Relaxed surfaces of AlCr4 (R-3m)

Miller indices refer to the conventional cell with roughly a = 4.2 Å, c = 12.9 Å. A slab's termination, or an adsorbate's site, needn't be the most stable one. Unless it was free, the lattice is the bulk crystal's, which may come from another functional.

A (11-20) slab (10 Al and 40 Cr atoms), relaxed in r2SCAN:
50
Lattice="7.2975 0 0 -2.4325 8.5927 0 0 0 22.7064" pbc="T T F"
Al 0 0 7.058
Cr 4.863 0.931 7.112
Cr 4.867 3.366 7.112
Al 2.433 4.296 7.058
Cr -0.002 5.227 7.112
Cr 0.002 7.662 7.112
Cr 2.412 1.615 7.184
Cr 0.021 2.682 7.184
Cr 4.844 5.911 7.184
Cr 2.453 6.978 7.184
Al 3.649 0 9.235
Cr 1.205 0.892 9.246
Cr 6.085 1.645 9.238
Cr 3.645 2.651 9.238
Cr 1.227 3.404 9.246
Al -1.216 4.296 9.235
Cr 3.638 5.189 9.246
Cr 1.22 5.942 9.238
Cr -1.22 6.948 9.238
Cr 3.66 7.701 9.246
Al 0 0 11.353
Cr 4.86 0.905 11.353
Cr 2.433 1.646 11.353
Cr -0.001 2.651 11.353
Cr 4.87 3.391 11.353
Al 2.433 4.296 11.353
Cr -0.005 5.202 11.353
Cr 4.866 5.942 11.353
Cr 2.432 6.947 11.353
Cr 0.005 7.687 11.353
Al 3.649 0 13.472
Cr 1.205 0.892 13.461
Cr 6.085 1.645 13.468
Cr 3.645 2.651 13.468
Cr 1.227 3.404 13.461
Al -1.216 4.296 13.472
Cr 3.638 5.189 13.461
Cr 1.22 5.942 13.468
Cr -1.22 6.948 13.468
Cr 3.66 7.701 13.461
Cr 2.412 1.615 15.522
Cr 0.021 2.682 15.522
Cr 4.844 5.911 15.522
Cr 2.453 6.978 15.522
Al 0 0 15.649
Cr 4.863 0.931 15.595
Cr 4.867 3.366 15.595
Al 2.433 4.296 15.649
Cr -0.002 5.227 15.595
Cr 0.002 7.662 15.595

A (10-14) slab (10 Al and 40 Cr atoms), relaxed in r2SCAN:
50
Lattice="4.2132 0 0 0 12.9811 0 0 0 25.8089" pbc="T T F"
Cr 0 2.914 7.057
Cr 0 9.405 7.057
Cr 2.107 0.886 7.643
Cr 2.107 7.377 7.643
Al 0 5.426 8.03
Al 0 11.916 8.03
Cr 2.107 3.483 8.443
Cr 2.107 9.974 8.443
Cr 0 1.364 8.993
Cr 0 7.854 8.993
Cr 2.107 5.775 9.561
Cr 2.107 12.265 9.561
Cr 0 3.712 10.034
Cr 0 10.202 10.034
Al 2.107 1.724 10.483
Al 2.107 8.215 10.483
Cr 0 6.199 10.917
Cr 0 12.689 10.917
Cr 2.107 4.138 11.412
Cr 2.107 10.628 11.412
Cr 0 2.026 11.964
Cr 0 8.517 11.964
Cr 2.107 6.453 12.48
Cr 2.107 12.944 12.48
Al 0 4.449 12.904
Al 0 10.94 12.904
Cr 2.107 2.445 13.329
Cr 2.107 8.936 13.329
Cr 0 0.382 13.845
Cr 0 6.872 13.845
Cr 2.107 4.761 14.397
Cr 2.107 11.251 14.397
Cr 0 2.7 14.891
Cr 0 9.19 14.891
Al 2.107 0.684 15.326
Al 2.107 7.174 15.326
Cr 0 5.187 15.775
Cr 0 11.677 15.775
Cr 2.107 3.124 16.248
Cr 2.107 9.614 16.248
Cr 0 1.044 16.816
Cr 0 7.535 16.816
Cr 2.107 5.415 17.366
Cr 2.107 11.906 17.366
Al 0 3.473 17.779
Al 0 9.963 17.779
Cr 2.107 1.522 18.166
Cr 2.107 8.012 18.166
Cr 0 5.984 18.752
Cr 0 12.475 18.752

A (01-15) slab (10 Al and 40 Cr atoms), relaxed in r2SCAN:
50
Lattice="4.2132 0 0 0 14.8917 0 0 0 22.8106" pbc="T T F"
Cr 0 1.484 7.137
Al 2.107 2.998 7.132
Cr 2.107 5.885 7.127
Cr 2.107 8.93 7.137
Al 0 10.444 7.132
Cr 0 13.331 7.127
Cr 0 4.495 7.227
Cr 2.107 11.941 7.227
Cr 2.107 0.046 7.283
Cr 0 7.492 7.283
Cr 0 2.938 9.22
Cr 2.107 10.384 9.22
Al 0 0.004 9.293
Cr 2.107 1.528 9.337
Cr 0 5.928 9.258
Al 2.107 7.449 9.293
Cr 0 8.973 9.337
Cr 2.107 13.373 9.258
Cr 2.107 4.504 9.365
Cr 0 11.95 9.365
Cr 0 7.401 11.346
Cr 2.107 14.847 11.346
Cr 2.107 2.947 11.369
Al 0 4.466 11.405
Cr 2.107 5.985 11.442
Cr 0 10.393 11.369
Al 2.107 11.912 11.405
Cr 0 13.431 11.442
Cr 0 1.531 11.465
Cr 2.107 8.977 11.465
Cr 2.107 4.427 13.445
Cr 0 11.873 13.445
Al 2.107 1.482 13.517
Cr 2.107 7.404 13.473
Al 0 8.928 13.517
Cr 0 14.85 13.473
Cr 0 3.004 13.553
Cr 0 5.994 13.59
Cr 2.107 10.45 13.553
Cr 2.107 13.44 13.59
Cr 0 1.44 15.528
Cr 2.107 8.886 15.528
Cr 0 4.437 15.584
Cr 2.107 11.882 15.584
Cr 2.107 0.002 15.674
Cr 2.107 3.046 15.683
Al 2.107 5.934 15.679
Cr 0 7.448 15.674
Cr 0 10.492 15.683
Al 0 13.38 15.679

A (10-11) slab (6 Al and 24 Cr atoms), relaxed in r2SCAN with the first 10 atoms held:
30
Lattice="4.2132 0 0 0 8.9304 0 0 0 24.092" pbc="T T F"
Al 2.107 0.994 10.651
Al 0 5.459 10.651
Cr 0 2.914 11.371
Cr 2.107 7.38 11.371
Cr 0 0.457 12.067
Cr 2.107 4.922 12.067
Cr 2.107 2.525 12.746
Cr 0 6.99 12.746
Cr 2.107 0.067 13.441
Cr 0 4.532 13.441
Al 0 0.189 7.159
Al 2.107 4.654 7.159
Cr 2.107 1.968 7.882
Cr 0 6.434 7.882
Cr 0 3.958 8.482
Cr 2.107 8.423 8.482
Cr 0 1.574 9.238
Cr 2.107 6.039 9.238
Cr 2.107 3.572 9.926
Cr 0 8.037 9.926
Al 0 1.976 14.165
Al 2.107 6.441 14.165
Cr 2.107 3.859 14.874
Cr 0 8.324 14.874
Cr 2.107 1.41 15.651
Cr 0 5.875 15.651
Cr 0 3.426 16.366
Cr 2.107 7.891 16.366
Cr 0 0.836 16.975
Cr 2.107 5.301 16.975

A (20-25) slab (8 Al and 32 Cr atoms), relaxed in r2SCAN:
40
Lattice="4.2132 0 0 -2.1066 10.5269 0 0 0 24.7813" pbc="T T F"
Cr 0 0.023 7.054
Cr 0 8.39 7.102
Cr 2.107 2.238 7.154
Al 0 4.195 7.182
Cr 2.107 6.243 7.228
Al 2.107 0.014 8.601
Cr 0 6.347 8.611
Cr 2.107 8.494 8.604
Cr 0 2.06 8.699
Cr 2.107 4.181 8.687
Cr 2.107 2.144 10.13
Cr 0 4.279 10.125
Al 2.107 6.327 10.162
Cr 0 8.379 10.178
Cr 2.107 10.498 10.171
Cr 2.107 0.068 11.601
Al 0 2.116 11.633
Cr 2.107 8.468 11.621
Cr 2.107 4.163 11.688
Cr 0 6.29 11.668
Cr 0 4.255 13.114
Cr 2.107 6.382 13.094
Al 0 8.43 13.148
Cr 2.107 2.077 13.16
Cr 2.107 10.477 13.18
Cr 2.107 0.047 14.61
Cr 0 2.166 14.604
Al 2.107 4.219 14.619
Cr 0 6.266 14.656
Cr 2.107 8.401 14.651
Cr 2.107 6.364 16.094
Cr 0 8.486 16.082
Al 0 0.004 16.18
Cr 2.107 2.051 16.178
Cr 0 4.198 16.17
Cr 2.107 4.303 17.554
Al 0 6.351 17.599
Cr 2.107 8.307 17.627
Cr 0 2.155 17.679
Cr 0 10.523 17.727
